Relaxed structures from a DFT study of randomly placed interstitial N atoms in RhAl (Pm-3m); 11.8 per 100 lattice sites

They can include metastable forms, forms that only their symmetry keeps from distorting, and reference structures, such as a clean host or a free molecule. Many lattices were held, and may come from another functional. Learned potentials proposed many of the starting structures, and made any amorphous part.

A periodic cell (106 Al, 25 N and 106 Rh atoms), relaxed in PBEsol with the lattice free:
237
Lattice="-0.0141 -12.0677 6.1979 3.1223 -6.0233 -12.3806 15.2001 2.9871 3.0042" pbc="T T T"
N 4.773 -6.017 -10.952
Rh 8.993 -5.557 -9.807
Rh 6.32 -9.078 -9.525
Rh 3.224 -9.036 -9.405
N 9.353 -7.524 -9.369
Rh 3.259 -5.994 -9.371
Rh 6.172 -5.939 -9.37
Rh 11.675 -5.617 -9.421
Rh 3.106 -12.009 -9.264
Al 10.751 -7.635 -7.966
Al 13.726 -7.49 -7.983
Al 7.893 -7.384 -7.994
Al 13.936 -4.678 -8.042
Al 7.738 -10.645 -7.864
Al 4.675 -10.523 -7.938
Al 4.761 -7.486 -7.938
Al 17.005 -4.595 -7.894
Al 10.207 -4.419 -7.889
Al 4.551 -13.483 -7.846
N 8.686 -5.621 -7.768
Al 4.732 -4.478 -7.757
Al 7.497 -4.214 -7.801
Rh 6.267 -8.987 -6.778
Rh 12.244 -3.448 -6.763
Rh 15.48 -3.049 -6.464
Rh 6.091 -11.921 -6.364
Rh 9.226 -9.051 -6.401
Rh 3.302 -9.035 -6.422
Rh 12.165 -6.161 -6.445
Rh 3.282 -6.045 -6.365
Rh 15.379 -6.037 -6.419
Rh 6.023 -14.89 -6.281
Rh 3.114 -11.973 -6.308
Rh 12.294 -12.001 -6.251
Rh 12.313 -9.026 -6.335
Rh 15.244 -9.011 -6.254
Rh 3.233 -3.039 -6.266
Rh 3.077 -14.976 -6.223
Rh 6.179 -6.028 -6.203
N 10.75 -4.627 -6.082
Rh 6.158 -3.014 -6.079
Rh 9.128 -11.925 -5.998
Rh 9.107 -6.107 -5.84
Rh 9.006 -3.023 -5.639
Al 4.581 -13.362 -4.953
Al 13.797 -4.265 -4.963
Al 7.475 -16.301 -4.86
Al 10.524 -16.22 -4.898
Al 7.536 -7.728 -4.924
Al 1.833 -7.62 -4.913
Al 16.847 -7.545 -4.861
Al 16.981 -4.533 -4.948
Al 13.867 -1.541 -4.918
Al 16.956 -1.507 -4.912
Al 10.825 -10.521 -4.784
Al 4.723 -7.633 -4.776
Al 10.802 -7.606 -4.836
Al 1.822 -4.534 -4.822
Al 4.605 -16.254 -4.699
Al 10.69 -13.352 -4.749
Al 7.478 -13.313 -4.741
Al 7.558 -10.465 -4.686
Al 13.772 -10.53 -4.714
Al 16.758 -10.519 -4.729
Al 4.669 -10.449 -4.747
N 6.097 -9.142 -4.709
Al 13.708 -7.364 -4.74
Al 4.676 -4.619 -4.67
N 12.432 -2.786 -4.735
Al 13.791 -13.678 -4.625
Al 7.541 -4.614 -4.462
Al 10.774 -1.645 -4.546
Al 10.501 -4.508 -4.228
N 13.625 -5.671 -3.744
Rh 8.977 -14.795 -3.57
Rh 9.338 -9.027 -3.517
Rh 15.633 -6.01 -3.46
Rh 15.624 -3.033 -3.51
Rh 11.776 -14.887 -3.261
Rh 12.278 -9.059 -3.26
Rh 15.287 -8.998 -3.264
N 13.771 -15.354 -3.219
Rh 15.791 -15.08 -3.246
Rh 3.095 -14.98 -3.159
Rh 6.09 -14.956 -3.186
Rh 15.3 -12.082 -3.23
Rh 3.061 -11.969 -3.174
Rh 12.267 -12.004 -3.229
Rh 3.083 -9.092 -3.199
Rh 3.134 -6.155 -3.233
N 4.627 -13.401 -3.112
Rh 9.147 -11.906 -3.127
N 7.661 -7.753 -3.055
Rh 6.093 -6.185 -3.087
Rh 3.117 -3.198 -3.136
Rh 6.194 -11.951 -2.994
Rh 9.041 -6.161 -2.962
Rh 11.771 -6.193 -2.964
Rh 6.047 -3.114 -3.018
Rh 8.971 -3.057 -2.806
Rh 6.031 -9.094 -2.66
Rh 11.798 -3.017 -2.679
N 13.917 -3.047 -2.329
Al 13.604 -4.835 -1.932
Al 14.036 -13.744 -1.79
Al 16.891 -7.558 -1.831
Al 1.474 -7.535 -1.774
Al 1.488 -4.714 -1.751
Al 13.686 -1.288 -1.754
Al 16.902 -13.503 -1.67
Al 1.468 -10.47 -1.666
Al 13.823 -10.533 -1.703
Al 16.759 -10.507 -1.735
Al 13.672 -7.673 -1.693
Al 4.54 -4.746 -1.651
Al 10.345 -13.497 -1.574
Al 10.747 -10.543 -1.637
Al 1.604 -1.678 -1.617
N 9.013 -14.952 -1.501
Al 7.651 -13.508 -1.493
Al 4.493 -10.576 -1.491
N 9.442 -9.182 -1.466
Al 4.448 -7.625 -1.523
Al 7.569 -4.751 -1.522
Al 4.618 -1.655 -1.482
N 12.214 -13.645 -1.412
Al 7.776 -10.578 -1.384
Al 10.691 -7.724 -1.377
Al 10.514 -4.698 -1.378
Al 7.485 -1.514 -1.407
Al 4.682 -13.586 -1.282
Al 7.766 -7.801 -1.199
Al 10.378 -1.497 -1.196
Rh 15.454 -3.075 -0.86
Rh 15.283 -6.105 -0.722
Rh 12.272 -11.898 -0.267
Rh 15.343 -0.099 -0.268
Rh 15.316 -12.092 -0.193
Rh 15.348 -9.041 -0.214
Rh 5.977 0.431 -0.154
Rh 3.031 -12.119 -0.101
Rh 6.042 -6.267 -0.094
Rh 2.94 -6.129 -0.105
Rh 6.011 -3.486 -0.095
Rh 3.134 -3.172 -0.125
Rh 3.12 -0.058 -0.106
Rh 2.923 -9.08 -0.042
Rh 12.532 -9.093 0.03
Rh 12.257 -6.097 -0.041
Rh 12.34 -0.016 0.035
Rh 8.94 0.462 -0.005
Rh 6.107 -12.111 0.061
Rh 6.054 -9.156 0.102
Rh 9.121 -6.251 0.123
Rh 8.972 -3.458 0.089
Rh 12.037 -3.094 0.072
Rh 9.104 -12.167 0.168
N 6.447 -1.517 0.243
Rh 8.919 -9.225 0.543
N 9.308 -1.481 0.473
Al 13.883 -4.566 1.122
N 15.227 -3.158 1.238
Al 1.536 -10.67 1.303
Al 4.475 -10.603 1.252
N 10.861 -9.177 1.297
N 15.342 -5.965 1.341
Al 13.847 -1.689 1.267
Al 16.751 -10.532 1.365
Al 4.451 -7.638 1.413
Al 13.882 -7.466 1.429
Al 4.525 -4.725 1.399
Al 1.676 -1.825 1.404
Al 4.81 -1.62 1.427
Al 13.928 1.399 1.364
Al 1.618 -13.629 1.499
Al 10.747 -10.978 1.54
Al 7.573 -4.823 1.529
Al 10.71 -4.594 1.535
Al 1.599 -4.549 1.491
Al 10.691 1.446 1.535
Al 4.615 -13.688 1.555
Al 13.729 -10.811 1.562
Al 7.566 -7.64 1.644
Al 1.489 -7.528 1.564
Al 10.779 -7.383 1.583
Al 7.729 -1.542 1.636
Al 10.772 -1.518 1.642
Al 7.475 -10.713 1.731
Al 7.543 -13.578 1.775
N 13.631 -12.402 2.716
Rh 5.982 -6.266 2.795
Rh 15.645 -12.107 2.924
Rh 15.226 -9.127 2.934
Rh 15.402 -0.151 2.903
N 10.567 -0.069 2.93
Rh 12.655 -0.074 2.936
N 4.346 -10.741 3.036
Rh 6.008 -9.082 3.016
Rh 2.925 -8.839 3.029
Rh 3.002 -5.994 2.971
N 13.702 -4.55 3.002
Rh 6.119 -3.521 2.981
Rh 9.093 -3.26 3.049
Rh 3.149 -12.472 3.103
N 1.793 -10.858 3.079
Rh 12.201 -9.157 3.109
Rh 9.204 -6.126 3.095
Rh 12.209 -6.08 3.104
Rh 12.121 -3.08 3.081
Rh 5.997 -12.16 3.172
Rh 9.13 -9.087 3.228
Rh 8.95 -12.094 3.287
Rh 15.188 -3 3.307
Rh 11.698 -12.137 3.419
Rh 15.117 -6.137 3.388
Al 4.255 -7.46 4.511
Al 13.711 -10.584 4.565
Al 7.518 -10.397 4.573
Al 13.647 -7.674 4.628
Al 10.724 -7.575 4.636
Al 7.827 -7.518 4.579
Al 7.659 -4.601 4.64
Al 10.666 -4.556 4.619
Al 13.706 -1.537 4.608
N 6.045 -7.03 4.698
Al 1.497 -10.463 4.817
Al 10.599 -10.475 4.781
Al 4.389 -10.37 4.794
Al 13.62 -4.535 4.87
Rh 5.935 -8.753 6.003
Rh 0.182 -12.103 6.067
Rh 15.178 -9.095 6.068
Rh 12.225 -9.091 6.199
Rh 9.118 -8.859 6.181
Rh 12.13 -6.072 6.179
Rh 15.112 -6.016 6.19
Al 13.763 -7.529 7.608

A periodic cell (106 Al, 25 N and 106 Rh atoms), relaxed in PBEsol with the lattice free:
237
Lattice="0.006 -6.2268 12.1751 -8.9576 9.3965 6.1115 -11.9221 -9.3698 -3.0641" pbc="T T T"
Al -10.375 -7.609 -1.735
Rh -11.911 -9.323 -0.517
N -9.204 -7.711 -0.196
Rh -5.896 -3.061 -0.148
Rh -12.303 -6.597 0.002
Rh -15.04 -6.395 0.027
N -10.678 -5.43 0.09
N -13.272 -4.695 0.069
Rh -8.896 -2.968 0.071
Rh -8.671 -5.764 0.193
Al -1.495 -1.424 1.022
Al -10.563 -7.918 1.185
Al -4.217 -1.629 1.246
Al -1.596 1.529 1.311
Al -4.438 -4.611 1.398
N -11.875 -9.453 1.543
Al -7.611 -7.628 1.529
N -5.954 -1.143 1.482
Al -4.594 1.529 1.477
Al -16.439 -4.787 1.59
Al -10.546 -4.446 1.642
Al -7.331 -4.367 1.63
Al -13.453 -1.475 1.636
Al -10.548 -1.498 1.606
Al -7.737 -1.446 1.587
Al -13.353 -8.049 1.693
Al -13.526 -4.736 1.853
Rh -2.713 -3.232 2.475
N -9.299 -7.72 2.557
Rh -3.027 0.028 2.575
N -1.282 -1.625 2.845
Rh -5.918 -5.957 3.048
Rh -17.8 -2.72 2.984
Rh -17.803 0.054 3.025
Rh -11.868 -12.352 3.126
Rh -8.898 -9.633 3.137
Rh -14.942 -6.428 3.075
Rh -11.982 -6.242 3.089
Rh -8.913 -5.747 3.079
Rh -14.935 -3.061 3.056
Rh -12.01 -3.043 3.087
Rh -5.862 -2.954 3.071
Rh -9.027 -2.93 3.121
Rh -9.031 0.031 3.13
Rh -14.882 0.075 3.101
Rh -11.988 0.095 3.106
Rh -6.013 2.98 3.148
Rh -8.958 3.073 3.097
Rh -5.888 -0.116 3.255
Rh -11.792 -9.426 3.591
Al -10.271 -7.612 4.362
Al -16.467 -4.703 4.43
Al -19.331 -1.448 4.392
Al -7.428 -7.524 4.535
Al -13.56 -4.871 4.52
Al -10.49 -4.646 4.539
Al -4.319 -4.432 4.485
N -2.901 -2.905 4.495
Al -10.519 1.61 4.489
Al -13.493 1.753 4.534
Al -13.419 4.732 4.506
Al -10.331 4.677 4.544
Al -7.396 -4.447 4.565
Al -16.282 -1.5 4.58
Al -7.497 -1.542 4.639
Al -4.254 -1.52 4.636
N -2.78 -0.107 4.586
Al -4.302 1.315 4.571
Al -7.44 1.359 4.564
Al -7.385 4.592 4.638
Al -13.365 -7.816 4.709
Al -10.624 -1.495 4.672
Al -1.427 -1.485 4.705
Al -13.437 -1.437 4.661
Al -10.238 -10.976 4.819
Al -13.304 -10.918 4.82
Al -16.505 1.6 4.761
Rh -11.863 6.279 5.81
Rh -12.129 -3.514 5.906
Rh -8.922 6.667 5.874
Rh -8.957 -8.943 5.977
Rh -14.993 -6.346 6.042
Rh -8.953 -6.07 5.989
Rh -5.88 -6.084 6.029
Rh -14.934 -3.197 5.956
Rh -17.864 -3.139 5.967
Rh -5.874 2.581 6.029
Rh -8.978 2.672 6.022
Rh -11.899 3.301 6.03
N -5.969 4.615 6.047
Rh -11.923 -6.335 6.074
Rh -9.09 -3.057 6.05
Rh -5.875 -3.075 6.053
Rh -17.837 -0.346 6.062
Rh -9.059 -0.075 6.092
Rh -14.924 0.234 6.146
Rh -12.034 0.528 6.092
Rh -14.881 3.274 6.095
N -8.644 4.673 6.093
Rh -11.829 -12.55 6.159
N -12.045 -1.505 6.169
Rh -5.895 -0.176 6.152
Rh -14.924 -9.398 6.279
Rh -11.904 -9.339 6.296
N -9.203 -10.914 6.529
Rh -2.877 -3.056 6.52
Rh -2.933 -0.013 6.618
Al -10.186 4.632 7.361
Al -7.375 -7.92 7.505
Al -4.438 -7.797 7.492
Al -10.561 -4.602 7.533
Al -16.488 -4.475 7.525
Al -7.524 -4.304 7.506
Al -10.626 -1.489 7.548
Al -7.564 -1.524 7.519
Al -7.333 4.677 7.496
Al -13.391 -10.897 7.629
Al -10.505 -7.777 7.593
N -16.582 -6.302 7.615
Al -13.464 -5.073 7.573
Al -4.451 -4.587 7.609
N -13.453 -3.224 7.571
Al -16.315 -1.538 7.627
Al -13.47 -1.323 7.573
Al -7.461 1.395 7.598
Al -13.45 1.875 7.639
Al -16.498 -8.132 7.682
Al -13.439 -7.866 7.662
N -7.468 -6.112 7.707
Al -1.362 -4.44 7.712
Al -4.448 -1.567 7.727
Al -19.42 -1.493 7.651
Al -4.531 1.397 7.732
Al -10.485 1.636 7.658
Al -10.505 -10.93 7.866
Rh -9.209 -6.128 8.858
Rh -6.015 -3.027 8.941
Rh -5.961 3.046 8.889
Rh -8.822 6.265 8.949
N -7.693 -10.852 8.981
Rh -5.934 -9.294 9.001
Rh -5.772 -6.158 9.022
Rh -2.951 -6.205 9.044
Rh -9.082 -3.024 9.042
N -14.827 -1.474 8.979
Rh -8.92 3.094 8.984
Rh -12.223 -12.508 9.059
Rh -8.962 -9.074 9.075
Rh -11.995 -6.263 9.145
Rh -17.829 -3.122 9.14
Rh -6.047 -0.096 9.137
Rh -9.043 -0.006 9.087
Rh -12.016 0.173 9.088
Rh -14.971 0.575 9.128
Rh -11.877 3.297 9.089
Rh -14.967 -9.4 9.227
Rh -11.997 -9.318 9.222
Rh -14.899 -6.389 9.188
Rh -14.845 -3.531 9.202
Rh -12.037 -3.105 9.226
Rh -2.963 -3.109 9.27
N -10.246 -12.077 9.415
Rh -17.701 -6.339 9.375
Al -4.42 -7.816 10.441
N -7.455 -6.121 10.409
Al -16.203 -1.59 10.446
Al -13.508 -10.949 10.455
Al -13.484 -1.463 10.543
Al -7.491 -7.926 10.629
N -10.288 -6.16 10.604
Al -1.504 -4.68 10.594
Al -4.506 -4.586 10.584
Al -19.364 -4.503 10.579
Al -7.52 -4.324 10.637
Al -7.84 -1.551 10.629
Al -10.607 -1.49 10.591
Al -10.527 1.531 10.564
Al -13.387 1.805 10.629
N -7.492 3.148 10.594
Al -10.458 5.015 10.587
Al -7.475 4.999 10.639
Al -10.444 -10.707 10.69
Al -16.402 -7.951 10.741
Al -10.464 -7.975 10.729
Al -13.459 -7.799 10.675
Al -16.342 -4.783 10.68
Al -13.384 -4.757 10.731
Al -10.476 -4.344 10.673
N -6.065 -1.891 10.701
Al -7.515 1.307 10.671
Al -7.361 -10.805 10.779
Al -4.277 -1.597 10.75
Rh -9.253 3.217 11.761
Rh -5.902 -6.243 11.866
Rh -3.041 -6.191 11.926
Rh -14.918 0.132 12.035
Rh -17.813 -3.482 12.137
Rh -14.895 -3.098 12.093
Rh -9.036 -0.074 12.147
Rh -11.988 0.015 12.106
Rh -11.977 3.295 12.089
Rh -14.958 -9.352 12.246
Rh -17.785 -6.334 12.172
Rh -14.838 -6.28 12.193
Rh -11.964 -3.061 12.202
Rh -9.003 -3.101 12.243
Rh -3.116 -3.148 12.215
Rh -12.062 -9.077 12.255
Rh -11.961 -6.145 12.264
Rh -6.035 -0.128 12.278
Rh -9.081 -6.129 12.401
Rh -6.057 -3.113 12.419
Al -16.381 -1.491 13.276
N -7.701 3.084 13.324
N -10.374 3.149 13.496
Al -16.253 -4.832 13.592
Al -13.458 -1.5 13.601
Al -10.437 1.32 13.631
Al -16.317 -7.73 13.681
Al -19.257 -4.727 13.682
Al -13.404 -4.613 13.707
Al -10.453 -1.571 13.704
Al -7.465 1.301 13.704
Al -7.496 -4.704 13.761
Al -10.496 -4.595 13.766
Al -7.502 -1.623 13.845
Al -4.507 -1.626 13.863
Rh -20.838 -6.072 15.031
Rh -17.383 -3.398 15.09
Rh -14.778 -3.07 15.125
Rh -11.938 0.006 15.096
Rh -11.907 -3.019 15.196
Rh -8.955 -0.02 15.196
Rh -5.987 -0.025 15.313
Rh -8.92 3.167 15.285
Al -10.455 1.653 16.552
Al -7.386 1.719 16.679
